Relaxed point defects in Ba3Sn2P4 (P21/c)

Each is one defect in a periodic cell, named by the atoms that it adds and removes. Nearby atoms may have rearranged, and its site needn't be the most stable one. Unless it was free, the lattice is the bulk crystal's, which may come from another functional.

One interstitial H atom (Ba36HP48Sn24, charge +1), relaxed in HSE06:
109
Lattice="-11.0124 0 7.32 1.7926 0 14.6289 0 19.4393 0" pbc="T T T"
P -0.003 13.108 1.544
P -0.441 18.326 1.523
H -0.937 12.08 1.904
P -1.089 8.676 2.106
P -1.487 3.492 2.178
Sn -3.168 9.63 3.251
Ba -2.912 13.583 3.339
Ba -3.249 18.234 3.35
Ba 0.161 1.231 3.969
Ba -0.244 5.919 4.015
Ba -4.105 3.677 4.146
Sn 0.089 9.815 4.057
Sn -4.602 7.401 4.269
P -5.628 13.382 5.007
P -1.956 10.849 5.154
P -1.597 15.943 5.151
P -5.968 18.044 5.316
P -6.585 8.35 5.674
P -2.645 1.094 5.792
P -3.014 6.25 5.824
P -6.935 3.681 5.974
Sn -7.964 17.099 6.708
Sn -0.012 17.117 6.713
Ba -8.388 13.35 6.763
Ba -0.499 13.391 6.841
Sn -4.715 0.113 6.924
Ba -4.739 10.93 7.004
Ba -4.379 15.653 6.973
Ba -9.298 8.492 7.622
Ba -1.36 8.492 7.627
Ba -9.723 3.795 7.686
Ba -1.787 3.8 7.678
Sn -9.386 19.326 7.718
Sn -1.456 19.335 7.711
Ba -5.638 6.05 7.797
Sn -6.152 2.331 7.932
P -7.227 15.712 8.666
P 0.79 15.768 8.66
P -3.115 13.213 8.798
P -3.523 18.347 8.843
P -7.451 11.101 8.956
P 0.449 11.102 8.953
P -8.132 1.375 9.336
P -0.197 1.382 9.329
P -4.156 8.62 9.443
P -4.565 3.491 9.484
P -8.469 6.049 9.625
P -0.527 6.047 9.621
Sn -1.534 12.05 10.355
Sn -9.332 11.968 10.462
Ba -2.037 15.785 10.485
Sn -6.216 9.593 10.586
Ba -5.867 13.526 10.613
Ba -9.992 15.82 10.56
Ba -6.319 18.213 10.657
Ba -2.915 1.231 11.283
Ba -3.325 5.903 11.331
Sn -2.977 9.825 11.361
Ba -7.179 3.666 11.458
Ba 0.763 3.665 11.458
Sn -7.677 7.385 11.584
Sn 0.258 7.381 11.583
P -8.652 13.417 12.342
P -0.748 13.397 12.322
P -5.039 10.815 12.498
P -4.658 15.955 12.454
P -9.038 18.062 12.626
P -1.096 18.07 12.613
P -9.657 8.349 12.987
P -1.754 8.299 12.974
P -5.713 1.09 13.105
P -6.096 6.235 13.146
P -10.01 3.678 13.286
P -2.066 3.672 13.29
Sn -3.083 17.124 14.012
Ba 0.015 10.818 14.137
Ba -3.581 13.4 14.145
Sn -7.78 0.12 14.244
Sn 0.161 0.116 14.242
Ba 0.464 15.693 14.22
Ba -7.832 10.943 14.346
Ba -7.419 15.67 14.283
Ba -4.446 8.494 14.943
Ba -4.858 3.802 14.999
Sn -4.519 19.34 15.028
Ba -8.712 6.046 15.115
Ba -0.775 6.042 15.116
Sn -9.226 2.335 15.249
Sn -1.281 2.332 15.253
P -2.283 15.773 15.972
P -6.197 13.222 16.117
P -6.586 18.354 16.16
P -2.596 11.135 16.257
P -3.268 1.387 16.651
P -7.636 3.489 16.804
P -7.249 8.621 16.767
P -3.601 6.056 16.942
Sn -4.614 12.045 17.653
Ba -5.128 15.789 17.805
Sn -9.314 9.608 17.892
Ba -8.977 13.523 17.915
Ba -9.384 18.23 17.974
Ba -5.98 1.233 18.607
Ba -6.392 5.918 18.655
Sn -6.047 9.825 18.675
P -8.113 10.818 19.806
P -7.748 15.917 19.789
P -8.781 1.091 20.43
P -9.17 6.239 20.466

One interstitial H atom (Ba36HP48Sn24, atomic moments summing to 0.3 μB), relaxed in HSE06:
109
Lattice="-11.0124 0 7.32 1.7926 0 14.6289 0 19.4393 0" pbc="T T T"
P -0.043 13.208 1.475
P -0.392 18.308 1.526
P -1.096 8.622 2.133
P -1.473 3.474 2.17
Sn -3.167 9.593 3.269
Ba -2.828 13.486 3.288
Ba -3.21 18.217 3.31
Ba 0.183 1.202 3.974
Ba -0.242 5.913 4.016
Ba -4.099 3.656 4.139
Sn 0.095 9.82 4.052
Sn -4.602 7.378 4.28
P -5.621 13.399 5.019
P -1.582 15.932 5.14
P -1.973 10.804 5.185
P -5.927 18.047 5.267
P -6.579 8.34 5.685
P -2.633 1.077 5.776
P -3.012 6.214 5.829
P -6.932 3.661 5.97
Sn -7.942 17.122 6.565
Sn 0.009 17.099 6.702
Ba -8.488 13.31 6.786
Ba -0.499 13.358 6.834
Sn -4.695 0.103 6.922
Ba -4.28 15.664 6.909
Ba -4.78 10.963 7.025
Ba -9.305 8.485 7.629
Ba -1.378 8.486 7.615
Ba -9.711 3.775 7.685
Ba -1.776 3.788 7.68
Sn -9.355 19.303 7.733
Sn -1.44 19.322 7.706
Ba -5.632 6.042 7.797
Sn -6.135 2.325 7.931
H -6.502 14.641 8.173
P 0.788 15.742 8.653
P -7.199 15.823 8.665
P -3.138 13.214 8.799
P -3.506 18.33 8.847
P 0.445 11.077 8.946
P -7.495 11.098 8.959
P -0.178 1.366 9.327
P -8.092 1.334 9.351
P -4.172 8.616 9.438
P -4.546 3.478 9.489
P -8.463 6.034 9.624
P -0.524 6.041 9.625
Sn -1.539 12.043 10.348
Sn -9.482 12.037 10.359
Ba -10.028 15.744 10.534
Ba -2.031 15.759 10.495
Sn -6.238 9.595 10.575
Ba -5.864 13.445 10.669
Ba -6.271 18.247 10.739
Ba -2.879 1.218 11.286
Ba -3.313 5.917 11.334
Sn -2.974 9.818 11.356
Ba -7.167 3.661 11.455
Ba 0.774 3.656 11.456
Sn -7.681 7.381 11.586
Sn 0.267 7.377 11.588
P -8.688 13.381 12.316
P -0.746 13.372 12.321
P -5.041 10.798 12.502
P -4.658 15.92 12.457
P -9.015 18.037 12.606
P -1.083 18.044 12.601
P -9.662 8.333 12.991
P -1.715 8.339 12.984
P -5.706 1.084 13.109
P -6.089 6.226 13.142
P -9.996 3.666 13.284
P -2.058 3.668 13.288
Sn -3.066 17.094 14.004
Sn -7.774 0.092 14.243
Sn 0.175 0.081 14.234
Ba -3.564 13.367 14.156
Ba -7.84 10.922 14.323
Ba 0.09 10.923 14.32
Ba -7.432 15.623 14.268
Ba 0.508 15.625 14.251
Ba -4.438 8.484 14.936
Ba -4.848 3.79 14.995
Sn -4.505 19.315 15.025
Ba -8.713 6.049 15.113
Ba -0.772 6.044 15.115
Sn -9.209 2.324 15.246
Sn -1.264 2.314 15.24
P -2.264 15.753 15.965
P -6.196 13.188 16.108
P -6.568 18.33 16.162
P -2.632 11.08 16.278
P -3.251 1.366 16.643
P -7.626 3.489 16.803
P -7.236 8.619 16.762
P -3.599 6.043 16.942
Sn -4.611 12.045 17.681
Ba -5.09 15.748 17.769
Sn -9.311 9.593 17.889
Ba -8.982 13.485 17.898
Ba -9.382 18.209 17.965
Ba -5.981 1.224 18.584
Ba -6.385 5.923 18.653
Sn -6.042 9.818 18.685
P -7.728 15.9 19.729
P -8.119 10.794 19.812
P -8.772 1.046 20.411
P -9.161 6.219 20.467

One interstitial H atom (Ba36HP48Sn24, charge -1), loosely relaxed in HSE06:
109
Lattice="-11.0124 0 7.32 1.7926 0 14.6289 0 19.4393 0" pbc="T T T"
P -0.027 13.208 1.469
P -0.442 18.363 1.52
P -1.094 8.62 2.142
P -1.488 3.492 2.173
Sn -3.176 9.611 3.252
Ba -2.826 13.503 3.268
Ba -3.249 18.182 3.376
Ba 0.163 1.227 3.967
Ba -0.243 5.925 4.027
Ba -4.105 3.662 4.143
Sn 0.06 9.834 4.079
Sn -4.602 7.394 4.277
P -5.621 13.378 4.856
P -2.027 10.816 5.193
P -1.624 15.932 5.186
P -5.956 18.045 5.293
P -6.574 8.357 5.673
P -2.641 1.087 5.799
P -3.017 6.218 5.829
P -6.93 3.673 5.975
Sn -0.012 17.099 6.713
Sn -7.974 17.17 6.676
Ba -0.495 13.375 6.846
Sn -4.708 0.082 6.926
Ba -8.254 13.42 6.927
Ba -4.496 15.497 7.016
Ba -4.871 11.138 7.102
Ba -9.314 8.465 7.611
Ba -1.412 8.528 7.623
Ba -9.721 3.811 7.686
Ba -1.78 3.799 7.684
Sn -1.455 19.316 7.718
Sn -9.401 19.369 7.694
Ba -5.638 6.064 7.798
H -5.813 13.324 7.844
Sn -6.141 2.321 7.932
P 0.812 15.764 8.664
P -7.281 15.975 8.736
P -3.521 18.329 8.848
P -3.023 13.185 8.87
P -7.613 10.956 9.017
P 0.5 11.082 8.967
P -8.145 1.403 9.329
P -0.199 1.379 9.332
P -4.557 3.489 9.488
P -4.177 8.63 9.459
P -8.46 6.04 9.644
P -0.543 6.061 9.62
Sn -9.515 12.036 10.39
Sn -1.447 12.035 10.393
Ba -5.92 13.503 10.409
Ba -10.009 15.769 10.518
Ba -2.011 15.76 10.489
Sn -6.244 9.579 10.617
Ba -6.316 18.265 10.688
Ba -2.905 1.216 11.289
Ba -3.32 5.928 11.345
Ba 0.746 3.674 11.444
Sn -2.961 9.835 11.367
Ba -7.18 3.661 11.459
Sn -7.682 7.379 11.618
Sn 0.261 7.394 11.585
P -8.682 13.398 12.311
P -0.69 13.396 12.349
P -4.657 15.959 12.427
P -5.033 10.822 12.49
P -9.046 18.07 12.627
P -1.079 18.064 12.607
P -9.687 8.327 13.007
P -1.719 8.327 12.993
P -5.714 1.118 13.131
P -6.1 6.199 13.169
P -10.006 3.67 13.292
P -2.077 3.672 13.29
Sn -3.072 17.106 13.991
Ba -3.57 13.388 14.082
Sn -7.781 0.109 14.249
Sn 0.155 0.12 14.23
Ba -7.431 15.627 14.227
Ba -7.844 10.942 14.289
Ba 0.134 10.945 14.31
Ba 0.542 15.635 14.266
Ba -4.436 8.49 14.938
Ba -4.856 3.793 15.017
Sn -4.51 19.325 15.025
Ba -8.728 6.055 15.124
Ba -0.778 6.054 15.114
Sn -9.22 2.327 15.256
Sn -1.285 2.327 15.251
P -2.28 15.768 15.95
P -6.205 13.203 16.037
P -2.597 11.073 16.201
P -6.58 18.341 16.153
P -3.262 1.37 16.658
P -7.636 3.487 16.816
P -7.227 8.593 16.753
P -3.599 6.038 16.949
Sn -4.599 12.036 17.559
Ba -5.109 15.756 17.77
Sn -9.269 9.595 17.905
Ba -8.912 13.51 17.947
Ba -9.382 18.21 17.978
Ba -5.984 1.215 18.615
Sn -6.012 9.83 18.649
Ba -6.384 5.925 18.656
P -8.064 10.815 19.809
P -7.718 15.953 19.757
P -8.815 1.143 20.411
P -9.175 6.21 20.458
